Relaxed crystal structures

HoRhO3 (Pnma), relaxed in r2SCAN:
{"group": "Pnma", "cell": {"a": 5.731, "b": 7.56, "c": 5.203}, "sites": [["Ho", "4c", 0.0841, 0.25, 0.4695], ["Rh", "4a", 0, 0, 0], ["O", "4c", 0.4473, 0.25, 0.6351], ["O", "8d", 0.1898, 0.5627, 0.6763]]}

ErAlO3 (Pnma), relaxed in r2SCAN:
{"group": "Pnma", "cell": {"a": 5.317, "b": 7.332, "c": 5.125}, "sites": [["Er", "4c", 0.0584, 0.25, 0.4856], ["Al", "4a", 0, 0, 0], ["O", "4c", 0.4744, 0.25, 0.5913], ["O", "8d", 0.2035, 0.5479, 0.7026]]}

DyInO3 (Pnma), relaxed in r2SCAN:
{"group": "Pnma", "cell": {"a": 5.805, "b": 8.107, "c": 5.474}, "sites": [["Dy", "4c", 0.0645, 0.25, 0.4771], ["In", "4a", 0, 0, 0], ["O", "4c", 0.4321, 0.25, 0.6433], ["O", "8d", 0.1902, 0.5741, 0.686]]}
